Relaxed structures from a DFT study of interstitial O near the interface of amorphous Al2O3 on amorphous InGa3Zn2O8

They can include metastable forms and reference structures, such as a clean host or a free molecule. Learned potentials proposed many of the starting structures, and made any amorphous part.

A periodic cell (Al52Ga30In10O159Zn20, charge -1, net moment 1 μB), relaxed in r2SCAN:
271
Lattice="11 0 0 0 11 0 0 0 25.3497" pbc="T T T"
Al 0.458 0.834 0.127
Ga 8.261 3.87 0.258
O 7.899 9.404 0.308
O 0.323 9.927 0.344
In 2.493 3.945 0.461
Zn 7.973 0.553 0.737
Zn 3.536 0.698 0.685
O 5.594 7.277 0.785
Ga 9.616 9.114 0.941
Ga 5.526 5.288 0.96
Ga 3.449 7.389 1.01
O 5.759 3.253 1.217
O 8.954 5.414 1.168
O 3.673 5.517 1.176
In 10.969 6.205 1.22
O 1.519 7.722 1.202
O 3.024 2.327 1.689
O 8.907 2.79 1.675
Zn 10.85 2.923 1.762
O 3.29 10.131 1.761
O 0.486 1.08 1.965
Zn 1.464 9.617 1.953
O 6.471 0.43 2.073
O 9.112 10.526 2.236
O 0.776 4.508 2.341
O 9.888 7.775 2.338
Ga 6.045 2.105 2.587
O 6.009 5.535 2.802
Zn 8.305 6.404 2.757
O 3.92 7.851 2.811
O 7.285 8.002 3.138
Ga 10.372 0.372 3.272
Zn 8.622 3.686 3.32
Ga 5.63 7.317 3.315
Ga 2.801 2.008 3.449
In 7.326 10.038 3.392
Ga 3.858 9.884 3.478
O 0.433 9.797 3.664
O 4.65 2.532 3.854
Zn 4.775 4.567 3.878
O 0.98 6.743 3.945
O 7.233 2.443 4.005
Ga 10.706 8.059 3.984
Ga 1.279 4.84 4.09
O 2.877 0.362 4.178
O 8.711 5.253 4.326
O 10.011 1.855 4.361
Zn 2.824 7.162 4.37
O 5.46 9.828 4.367
O 1.765 2.975 4.577
O 3.133 5.228 4.693
O 8.637 10.678 4.96
O 3.009 8.936 5.087
O 5.201 7.256 5.167
Zn 1.646 10.338 5.186
Ga 8.31 1.516 5.255
Ga 5.523 2.457 5.537
O 5.897 4.283 5.616
O 10.014 7.986 5.656
O 0.535 4.711 5.843
Zn 10.693 2.942 5.896
Ga 4.707 8.89 5.978
O 6.674 1.182 6.202
In 7.796 5.012 6.233
Zn 4.796 5.875 6.389
O 8.754 2.889 6.534
In 2.462 3.858 6.52
Zn 10.747 6.328 6.61
O 4.072 2.448 6.723
In 9.092 9.552 6.698
O 0.535 10.298 6.706
O 4.574 10.467 7.01
O 7.056 9.146 7.206
O 0.961 2.468 7.453
O 9.187 5.748 7.512
O 1.334 7.062 7.485
Ga 6.348 10.824 7.459
O 3.642 5.106 7.745
O 6.3 6.019 7.652
Zn 1.487 0.591 7.771
O 4.218 8.06 7.803
Ga 0.841 8.749 7.785
O 8.78 0.233 8.105
Ga 4.436 1.924 8.437
In 8.019 2.238 8.498
O 10.101 8.857 8.489
Zn 2.884 6.717 8.711
Ga 3.862 9.793 8.668
O 6.113 1.19 8.756
In 6.168 7.822 8.793
O 3.138 0.743 8.881
Ga 5.422 4.837 8.932
O 2.024 9.541 8.9
O 7.109 4.016 9.099
Ga 0.362 2.745 9.216
Zn 8.76 5.141 9.276
O 9.646 3.232 9.549
O 5.501 9.725 9.627
O 0.234 0.872 9.698
O 4.477 3.303 9.652
O 1.6 3.963 9.837
Ga 9.569 10.938 9.8
Ga 9.502 7.914 9.943
O 4.85 6.303 9.972
O 7.777 7.326 9.991
Zn 1.909 0.045 10.36
O 10.055 6.236 10.397
Zn 6.295 0.257 10.592
O 8.207 1.02 10.587
O 2.094 6.929 10.62
Ga 3.072 3.346 10.826
O 9.79 9.485 11.005
In 0.737 5.398 11.208
O 3.008 9.802 11.305
O 2.436 1.741 11.493
In 9.161 2.604 11.691
Zn 7.851 6.315 11.746
Ga 4.444 6.362 11.776
Ga 2.201 8.294 11.888
O 3.538 4.667 12.047
O 5.308 1.037 12.073
O 10.993 3.542 12.084
O 8.19 4.461 12.138
O 6.086 6.904 12.42
Zn 3.676 0.16 12.52
O 10.288 1.04 12.813
Ga 1.062 1.537 12.778
Ga 9.86 9.123 12.865
O 3.5 7.478 12.972
O 8.514 7.841 12.973
O 0.637 8.346 12.99
O 0.673 5.664 13.303
Ga 6.187 1.864 13.421
O 1.974 0.045 13.481
O 8.033 2.113 13.624
Ga 6.754 8.238 13.556
O 5.987 3.675 13.678
Zn 4.104 4.122 13.776
Al 7.825 4.098 13.83
O 6.575 10.037 13.776
Al 0.172 4.077 13.868
O 1.393 2.786 14.024
Al 0.727 7.088 14.281
O 9.714 10.023 14.463
Ga 9.45 0.937 14.587
O 9.534 4.042 14.59
O 7.495 5.612 14.79
Al 3.771 7.516 14.813
O 4.213 5.71 15.005
O 5.521 1.36 15.129
O 5.778 7.617 15.099
O 3.438 9.319 15.082
Al 2.063 10.479 15.125
O 2.119 6.842 15.275
O 10.359 7.285 15.335
Al 6.489 10.84 15.318
O 3.321 3.442 15.52
Al 5.882 5.798 15.635
Al 8.798 6.491 15.708
Al 1.519 2.525 15.803
O 0.852 4.318 15.818
O 8.074 0.388 15.908
O 10.568 1.925 15.862
Al 2.552 5.155 15.85
O 2.344 0.968 16.021
Al 9.985 8.995 15.983
O 0.742 9.645 15.994
O 8.287 8.205 16.066
Al 4.819 2.702 16.182
Al 9.834 3.573 16.376
O 5.846 4.134 16.49
O 5.791 9.797 16.527
Al 4.127 9.355 16.743
Al 6.645 8.214 16.757
O 8.143 2.886 16.946
O 9.033 5.195 16.927
O 4.095 7.643 17.017
O 6.724 6.378 17.193
Al 7.366 4.438 17.378
Al 8.021 1.226 17.476
O 2.641 5.311 17.599
O 2.965 10.205 17.62
O 4.379 1.956 17.678
O 1.626 2.599 17.739
Al 1.218 9.633 17.727
Al 2.754 1.034 17.898
O 10.232 9.127 17.993
Al 2.919 6.986 18.15
O 10.399 3.482 18.184
O 1.456 7.972 18.216
O 6.609 0.631 18.336
O 9.451 0.829 18.436
Al 1.274 4.346 18.35
O 1 0.241 18.496
Al 0.005 1.813 18.508
O 6.966 8.551 18.48
O 0.199 5.74 18.558
Al 9.548 5.071 18.957
Al 7.328 6.838 18.96
Al 10.834 7.439 18.953
O 7.607 4.783 19.099
O 9.079 6.882 19.089
Al 5.206 1.577 19.235
Al 9.514 10.248 19.27
Al 6.456 10.064 19.419
O 4.794 9.337 19.605
O 3.403 0.946 19.672
O 3.49 6.809 19.787
O 1.944 4.244 20.075
O 6 6.418 20.065
O 0.555 1.882 20.218
O 6.033 2.894 20.178
O 8.06 10.177 20.233
Al 1.157 0.132 20.389
O 2.237 9.689 20.521
O 5.702 0.443 20.593
Al 6.198 4.681 20.562
Al 4.992 7.84 20.625
O 10.638 10.197 20.572
O 9.876 4.732 20.685
O 0.285 7.457 20.673
Al 3.894 10.484 20.671
Al 3.002 5.494 20.83
Al 1.364 3.01 21.246
O 4.423 4.614 21.403
Al 1.848 8.133 21.505
O 6.375 8.602 21.52
Al 6.637 1.728 21.601
Al 0.13 5.819 21.578
O 3.699 8.193 21.889
Al 7.676 9.661 21.915
O 8.244 2.503 22.001
O 7.241 4.987 22.05
O 1.887 6.24 21.962
Al 8.901 4.266 22.127
O 1.143 0.316 22.18
O 2.727 2.443 22.275
O 0.503 3.976 22.415
Al 10.703 10.085 22.37
O 3.956 10.91 22.501
O 9.177 8.98 22.624
Al 4.153 3.414 22.681
O 6.992 0.147 22.762
O 9.841 5.983 22.829
O 9.746 0.507 22.911
O 5.619 2.484 22.857
O 0.898 8.804 23
Al 2.522 0.803 23.052
Al 6.622 5.852 23.471
O 5.036 6.426 23.483
Al 4.285 7.961 23.505
Al 8.763 1.78 23.61
Al 9.305 7.476 23.554
Al 5.407 10.842 23.561
O 9.352 3.65 23.957
Al 0.114 4.005 24.1
O 7.635 7.181 24.076
O 5.468 9.172 24.157
O 4.061 3.565 24.44
O 2.075 0.598 24.714
O 2.958 8.105 24.659
O 7.455 2.144 24.835
Al 5.67 2.615 24.77
Al 1.128 8.441 24.77
O 5.06 0.915 24.905
O 6.685 4.719 24.87
O 9.691 0.931 25.021
O 0.967 5.259 24.973
O 10.343 7.748 24.983
Al 6.665 8.28 25.126
O 0.655 2.715 25.209

A periodic cell (Al52Ga30In10O159Zn20), relaxed in r2SCAN:
271
Lattice="11 0 0 0 11 0 0 0 25.3497" pbc="T T T"
Al 0.692 0.874 0.149
Ga 8.328 3.964 0.302
O 7.826 9.403 0.251
O 0.342 10.008 0.314
Zn 7.271 0.291 0.505
In 2.534 3.939 0.454
Zn 3.712 0.69 0.723
O 5.595 7.222 0.752
Ga 9.585 9.184 0.935
Ga 5.539 5.26 0.968
Ga 3.451 7.378 1.005
O 8.943 5.54 1.136
O 5.812 3.216 1.204
O 3.686 5.502 1.159
In 10.982 6.247 1.249
O 1.516 7.765 1.197
O 3.071 2.306 1.688
O 8.989 2.897 1.662
Zn 10.909 2.952 1.822
O 3.304 10.133 1.763
O 0.48 1.093 1.946
Zn 1.468 9.649 1.96
O 6.252 0.377 2.173
O 9.042 10.584 2.161
O 0.813 4.551 2.345
O 9.886 7.842 2.332
Ga 6.039 2.122 2.627
O 6.01 5.527 2.803
Zn 8.322 6.442 2.784
O 3.931 7.839 2.792
O 7.266 8.027 3.087
Ga 10.311 0.39 3.23
Zn 8.665 3.699 3.348
Ga 5.631 7.314 3.327
In 7.326 10.051 3.423
Ga 2.824 2.027 3.458
Ga 3.884 9.903 3.482
O 0.413 9.845 3.645
O 4.658 2.567 3.879
Zn 4.786 4.597 3.924
O 0.97 6.771 3.92
O 7.274 2.447 3.965
Ga 10.707 8.1 3.984
Ga 1.29 4.866 4.101
O 2.901 0.378 4.176
O 10.007 1.898 4.316
O 8.709 5.283 4.333
Zn 2.818 7.179 4.356
O 5.469 9.795 4.396
O 1.77 2.992 4.57
O 3.128 5.252 4.706
O 8.68 10.703 4.929
O 3.005 8.949 5.064
Ga 8.314 1.536 5.246
O 5.197 7.243 5.166
Zn 1.645 10.365 5.167
Ga 5.498 2.462 5.575
O 5.907 4.277 5.636
O 10.012 8.006 5.65
O 0.531 4.724 5.84
Zn 10.696 2.948 5.889
Ga 4.689 8.88 5.985
O 6.666 1.167 6.155
In 7.798 5.027 6.248
Zn 4.79 5.887 6.412
O 8.755 2.893 6.525
In 2.449 3.871 6.537
Zn 10.747 6.345 6.61
O 4.052 2.449 6.743
In 9.108 9.578 6.699
O 0.55 10.307 6.698
O 4.561 10.47 7.006
O 7.073 9.164 7.2
O 0.956 2.473 7.446
Ga 6.335 10.829 7.435
O 9.196 5.756 7.517
O 1.343 7.071 7.471
O 6.305 6.03 7.655
Zn 1.497 0.598 7.772
O 3.641 5.108 7.755
O 4.226 8.06 7.794
Ga 0.851 8.758 7.778
O 8.811 0.252 8.088
Ga 4.438 1.929 8.456
In 8.031 2.24 8.5
O 10.112 8.87 8.489
O 6.122 1.194 8.731
Zn 2.884 6.723 8.716
Ga 3.864 9.797 8.67
In 6.179 7.832 8.794
O 3.141 0.747 8.892
Ga 5.434 4.843 8.943
O 2.031 9.541 8.901
O 7.12 4.021 9.085
Ga 0.367 2.747 9.217
Zn 8.773 5.144 9.281
O 9.651 3.235 9.546
O 5.504 9.728 9.621
O 0.245 0.875 9.697
O 4.493 3.308 9.666
O 1.61 3.964 9.827
Ga 9.583 10.935 9.789
Ga 9.512 7.915 9.937
O 4.854 6.311 9.97
O 7.787 7.326 9.988
Zn 1.911 0.044 10.364
O 10.069 6.24 10.395
Zn 6.304 0.256 10.582
O 8.213 1.016 10.571
O 2.105 6.933 10.621
Ga 3.076 3.349 10.826
O 9.797 9.485 11.001
In 0.751 5.4 11.203
O 3.011 9.803 11.307
O 2.443 1.746 11.5
In 9.161 2.599 11.683
Zn 7.853 6.312 11.743
Ga 4.439 6.366 11.772
Ga 2.202 8.298 11.892
O 3.528 4.675 12.045
O 5.312 1.035 12.06
O 0 3.538 12.066
O 8.196 4.457 12.132
O 6.085 6.898 12.415
Zn 3.678 0.164 12.518
O 10.288 1.046 12.81
Ga 1.063 1.541 12.774
Ga 9.86 9.117 12.857
O 3.498 7.476 12.976
O 8.513 7.837 12.971
O 0.639 8.342 12.993
O 0.674 5.655 13.304
Ga 6.184 1.864 13.411
O 1.97 0.049 13.48
Ga 6.75 8.236 13.542
O 8.03 2.11 13.618
O 5.984 3.675 13.672
Al 0.159 4.068 13.84
Zn 4.1 4.12 13.768
Al 7.827 4.09 13.822
O 6.568 10.031 13.772
O 1.375 2.787 14.033
Al 0.725 7.081 14.28
O 9.715 10.021 14.452
Ga 9.45 0.935 14.578
O 9.538 4.03 14.583
O 7.502 5.604 14.784
Al 3.762 7.507 14.814
O 4.208 5.703 15.005
O 5.518 1.355 15.118
O 5.774 7.607 15.09
O 3.412 9.311 15.086
Al 2.043 10.477 15.12
O 2.112 6.829 15.282
O 10.356 7.286 15.334
Al 6.484 10.836 15.31
O 3.312 3.433 15.514
Al 5.883 5.78 15.615
Al 8.795 6.491 15.705
Al 1.507 2.511 15.808
O 8.074 0.376 15.901
O 10.567 1.909 15.871
O 0.842 4.299 15.864
Al 2.549 5.141 15.851
O 2.335 0.955 16.032
Al 9.976 8.995 15.968
O 0.725 9.653 16.011
O 8.281 8.205 16.068
Al 4.816 2.696 16.166
Al 9.856 3.574 16.367
O 5.851 4.12 16.474
O 5.776 9.796 16.52
Al 6.621 8.199 16.729
Al 4.108 9.358 16.738
O 8.158 2.883 16.933
O 9.044 5.193 16.922
O 4.096 7.645 17.018
O 6.728 6.358 17.174
Al 7.373 4.429 17.354
Al 8.031 1.225 17.458
O 2.645 5.301 17.6
O 2.962 10.208 17.644
O 4.382 1.964 17.67
Al 1.212 9.638 17.739
O 1.619 2.576 17.757
Al 2.756 1.038 17.907
O 10.233 9.119 18.026
Al 2.917 6.977 18.141
O 10.403 3.48 18.193
O 1.466 7.979 18.232
O 6.606 0.632 18.308
Al 1.262 4.341 18.328
O 9.437 0.824 18.457
Al 0.001 1.805 18.52
O 6.922 8.527 18.455
O 0.978 0.222 18.551
O 0.201 5.748 18.555
Al 9.549 5.073 18.933
Al 7.317 6.824 18.934
Al 10.826 7.446 18.94
O 7.613 4.763 19.082
O 9.069 6.879 19.084
Al 5.213 1.581 19.22
Al 6.426 10.064 19.335
Al 9.496 10.237 19.28
O 4.782 9.323 19.619
O 3.429 0.966 19.664
O 3.495 6.79 19.78
O 6 6.385 20.047
O 1.933 4.235 20.067
O 0.531 1.879 20.25
O 6.085 2.861 20.183
O 8.009 10.107 20.193
Al 1.073 0.136 20.45
Al 6.233 4.655 20.532
O 5.706 0.424 20.567
Al 4.97 7.802 20.607
O 2.204 9.743 20.592
Al 3.885 10.501 20.645
O 9.894 4.744 20.666
O 0.28 7.488 20.667
O 10.546 10.24 20.656
Al 3.012 5.466 20.817
Al 1.349 3.027 21.246
O 4.434 4.568 21.389
Al 0.126 5.848 21.543
Al 1.843 8.125 21.508
Al 6.681 1.677 21.569
O 6.328 8.491 21.575
O 1.876 6.216 21.936
O 3.673 8.159 21.882
Al 7.623 9.564 21.852
O 8.354 2.417 21.991
O 7.273 4.922 22.035
Al 8.967 4.28 22.125
O 1.004 0.338 22.288
O 2.719 2.424 22.255
O 0.453 3.939 22.431
Al 10.672 10.02 22.441
O 3.94 10.921 22.482
O 9.135 8.941 22.578
O 6.999 0.077 22.697
Al 4.185 3.354 22.661
O 9.854 5.991 22.816
O 5.686 2.446 22.852
Al 2.492 0.794 23.03
O 0.89 8.771 23.01
Al 6.628 5.792 23.443
O 5.04 6.369 23.484
Al 4.274 7.901 23.485
Al 5.41 10.788 23.488
O 9.61 0.08 23.603
Al 8.793 1.839 23.606
Al 9.298 7.465 23.561
O 9.34 3.695 23.988
Al 0.131 4.028 24.127
O 7.636 7.12 24.069
O 5.443 9.135 24.136
O 10.344 1.196 24.289
O 4.101 3.479 24.428
O 2.957 8.071 24.648
O 2.268 0.634 24.734
Al 5.77 2.63 24.749
O 6.698 4.616 24.832
Al 1.129 8.45 24.784
O 5.279 0.831 24.928
O 7.574 1.996 24.871
O 0.965 5.302 24.981
O 10.313 7.823 24.988
Al 6.636 8.211 25.081
O 0.738 2.771 25.265

A periodic cell (Al52Ga30In10O159Zn20), relaxed in r2SCAN:
271
Lattice="11 0 0 0 11 0 0 0 25.3497" pbc="T T T"
Al 0.614 0.885 0.097
Ga 8.357 3.938 0.248
O 7.849 9.405 0.237
O 0.314 9.998 0.301
In 2.513 3.937 0.449
Zn 7.499 0.346 0.711
Zn 3.655 0.697 0.716
O 5.604 7.217 0.752
Ga 9.591 9.161 0.918
Ga 5.536 5.248 0.971
Ga 3.444 7.37 1.008
O 5.773 3.203 1.213
O 3.681 5.497 1.163
O 8.943 5.502 1.181
In 10.973 6.236 1.249
O 1.508 7.764 1.195
O 8.946 2.858 1.643
O 3.031 2.312 1.694
Zn 10.874 2.947 1.803
O 3.281 10.134 1.76
O 0.433 1.081 1.911
Zn 1.442 9.672 1.941
O 8.993 10.609 2.135
O 6.244 0.37 2.203
O 0.789 4.533 2.349
O 9.868 7.849 2.326
Ga 6.004 2.117 2.636
O 5.994 5.521 2.811
Zn 8.309 6.451 2.782
O 3.918 7.84 2.791
O 7.247 8.026 3.112
Ga 10.28 0.399 3.214
Zn 8.619 3.729 3.296
Ga 5.612 7.304 3.333
Ga 2.794 2.027 3.462
Ga 3.852 9.897 3.478
In 7.287 10.04 3.474
O 0.374 9.852 3.627
O 4.627 2.565 3.887
Zn 4.758 4.594 3.92
O 0.944 6.764 3.907
O 7.251 2.469 3.96
Ga 10.691 8.101 3.978
Ga 1.261 4.856 4.102
O 2.869 0.374 4.171
O 9.992 1.898 4.308
O 8.694 5.283 4.33
Zn 2.794 7.169 4.345
O 5.424 9.791 4.414
O 1.742 2.982 4.585
O 3.101 5.244 4.701
O 8.67 10.711 4.924
O 2.957 8.942 5.059
Ga 8.3 1.554 5.228
O 5.156 7.241 5.169
Zn 1.604 10.369 5.154
Ga 5.481 2.468 5.576
O 5.89 4.281 5.637
O 10.002 8.016 5.648
O 0.512 4.724 5.845
Zn 10.69 2.939 5.88
Ga 4.63 8.872 5.99
O 6.648 1.162 6.13
In 7.791 5.022 6.241
Zn 4.782 5.878 6.415
O 8.741 2.895 6.521
In 2.433 3.873 6.54
Zn 10.732 6.351 6.607
O 4.039 2.45 6.748
In 9.114 9.597 6.703
O 0.529 10.31 6.698
O 4.534 10.466 7.01
O 7.079 9.179 7.208
O 0.947 2.466 7.448
Ga 6.31 10.83 7.409
O 9.182 5.761 7.515
O 1.334 7.071 7.465
O 6.298 6.033 7.655
Zn 1.497 0.592 7.774
O 3.629 5.107 7.758
O 4.208 8.062 7.802
Ga 0.843 8.757 7.774
O 8.837 0.268 8.091
Ga 4.435 1.934 8.46
In 8.031 2.238 8.498
O 10.107 8.865 8.489
O 6.12 1.19 8.716
Zn 2.872 6.719 8.715
Ga 3.854 9.8 8.686
In 6.176 7.839 8.786
O 3.14 0.753 8.903
Ga 5.434 4.847 8.946
O 2.015 9.561 8.889
O 7.116 4.019 9.085
Ga 0.364 2.747 9.217
Zn 8.768 5.141 9.276
O 9.648 3.238 9.547
O 5.494 9.725 9.628
O 0.243 0.884 9.716
O 4.495 3.311 9.669
O 1.606 3.966 9.828
Ga 9.585 10.941 9.796
Ga 9.504 7.918 9.937
O 4.853 6.315 9.971
O 7.777 7.34 9.992
Zn 1.904 0.052 10.371
O 10.049 6.239 10.405
Zn 6.305 0.252 10.573
O 8.209 1.017 10.573
O 2.082 6.939 10.61
Ga 3.075 3.355 10.826
O 9.799 9.487 11.003
In 0.74 5.402 11.201
O 3.01 9.802 11.296
O 2.449 1.752 11.505
In 9.161 2.599 11.683
Zn 7.867 6.311 11.74
Ga 4.456 6.363 11.775
Ga 2.203 8.296 11.884
O 3.534 4.679 12.045
O 5.318 1.032 12.056
O -0.001 3.537 12.068
O 8.197 4.455 12.137
O 6.098 6.891 12.423
Zn 3.681 0.165 12.507
O 10.291 1.045 12.812
Ga 1.065 1.543 12.774
Ga 9.866 9.118 12.858
O 3.504 7.477 12.966
O 8.525 7.834 12.974
O 0.646 8.343 12.994
O 0.675 5.655 13.304
Ga 6.19 1.861 13.406
O 1.976 0.048 13.473
Ga 6.763 8.233 13.546
O 8.035 2.11 13.621
O 5.988 3.671 13.676
Al 0.16 4.068 13.841
Zn 4.105 4.12 13.766
Al 7.829 4.089 13.827
O 6.58 10.029 13.77
O 1.376 2.788 14.034
Al 0.732 7.081 14.279
O 9.721 10.02 14.456
Ga 9.455 0.935 14.58
O 9.542 4.032 14.589
O 7.506 5.602 14.79
Al 3.771 7.506 14.803
O 4.216 5.704 15.003
O 5.525 1.353 15.115
O 5.782 7.61 15.092
O 3.423 9.309 15.079
Al 2.052 10.474 15.112
O 2.122 6.828 15.277
O 10.366 7.282 15.336
Al 6.492 10.836 15.307
O 3.319 3.433 15.511
Al 5.888 5.785 15.621
Al 8.805 6.486 15.706
Al 1.512 2.51 15.807
O 8.079 0.377 15.904
O 10.571 1.909 15.874
O 0.851 4.299 15.87
Al 2.556 5.141 15.851
O 2.34 0.952 16.025
Al 9.986 8.991 15.969
O 0.737 9.647 16.004
O 8.29 8.201 16.069
Al 4.826 2.699 16.159
Al 9.86 3.574 16.375
O 5.856 4.125 16.479
O 5.787 9.798 16.521
Al 6.633 8.203 16.735
Al 4.12 9.355 16.729
O 8.159 2.883 16.945
O 9.048 5.192 16.928
O 4.111 7.645 17.02
O 6.731 6.365 17.183
Al 7.378 4.433 17.36
Al 8.037 1.223 17.462
O 2.654 5.301 17.601
O 2.973 10.202 17.637
O 4.389 1.956 17.658
Al 1.226 9.631 17.73
O 1.631 2.57 17.755
Al 2.767 1.03 17.897
O 10.244 9.112 18.013
Al 2.933 6.976 18.14
O 10.411 3.472 18.194
O 1.476 7.97 18.22
O 6.614 0.629 18.322
Al 1.273 4.335 18.327
O 0.994 0.216 18.544
O 9.449 0.818 18.452
Al 0.013 1.801 18.518
O 6.946 8.537 18.462
O 0.208 5.734 18.57
Al 7.336 6.829 18.937
Al 10.842 7.436 18.938
Al 9.555 5.061 18.96
O 7.612 4.778 19.087
O 9.086 6.875 19.096
Al 5.215 1.571 19.206
Al 9.515 10.229 19.268
Al 6.45 10.065 19.357
O 4.802 9.342 19.625
O 3.461 0.951 19.658
O 3.516 6.793 19.778
O 6.069 2.895 20.142
O 1.948 4.224 20.063
O 6.03 6.418 20.076
O 0.547 1.869 20.247
O 8.039 10.121 20.202
Al 1.092 0.128 20.441
Al 6.244 4.684 20.54
O 5.75 0.449 20.603
Al 4.984 7.82 20.617
O 2.223 9.732 20.586
O 10.573 10.219 20.636
O 9.887 4.699 20.684
O 0.308 7.48 20.656
Al 3.893 10.493 20.661
Al 3.026 5.459 20.806
Al 1.351 3.024 21.25
O 4.447 4.571 21.389
Al 6.646 1.778 21.503
Al 0.137 5.831 21.537
Al 1.87 8.099 21.5
O 6.325 8.566 21.578
O 1.897 6.206 21.925
O 3.693 8.164 21.886
Al 7.669 9.562 21.851
O 8.33 2.357 22.008
O 7.283 4.89 22.046
O 2.727 2.415 22.248
Al 8.981 4.223 22.181
O 1.024 0.314 22.276
O 0.471 3.947 22.434
Al 10.728 9.964 22.408
O 9.163 8.907 22.546
O 3.966 10.919 22.488
Al 4.178 3.363 22.667
O 7.114 0.114 22.791
O 5.678 2.444 22.845
O 9.882 6.028 22.777
Al 2.503 0.787 23.031
O 0.926 8.739 23.005
Al 8.486 1.357 23.474
Al 6.646 5.768 23.459
O 5.07 6.379 23.466
Al 4.293 7.905 23.492
Al 5.427 10.808 23.526
Al 9.309 7.449 23.556
O 9.66 10.931 23.602
O 9.335 3.849 24.002
Al 0.105 4.037 24.126
O 7.648 7.11 24.075
O 5.465 9.143 24.135
O 10.213 1.17 24.253
O 4.09 3.493 24.427
O 2.211 0.632 24.724
O 2.97 8.065 24.653
Al 5.745 2.61 24.773
O 6.687 4.593 24.847
Al 1.135 8.429 24.783
O 5.195 0.859 24.919
O 7.55 1.931 24.868
O 0.977 5.295 24.988
O 10.323 7.799 24.983
Al 6.651 8.213 25.086
O 0.691 2.762 25.249
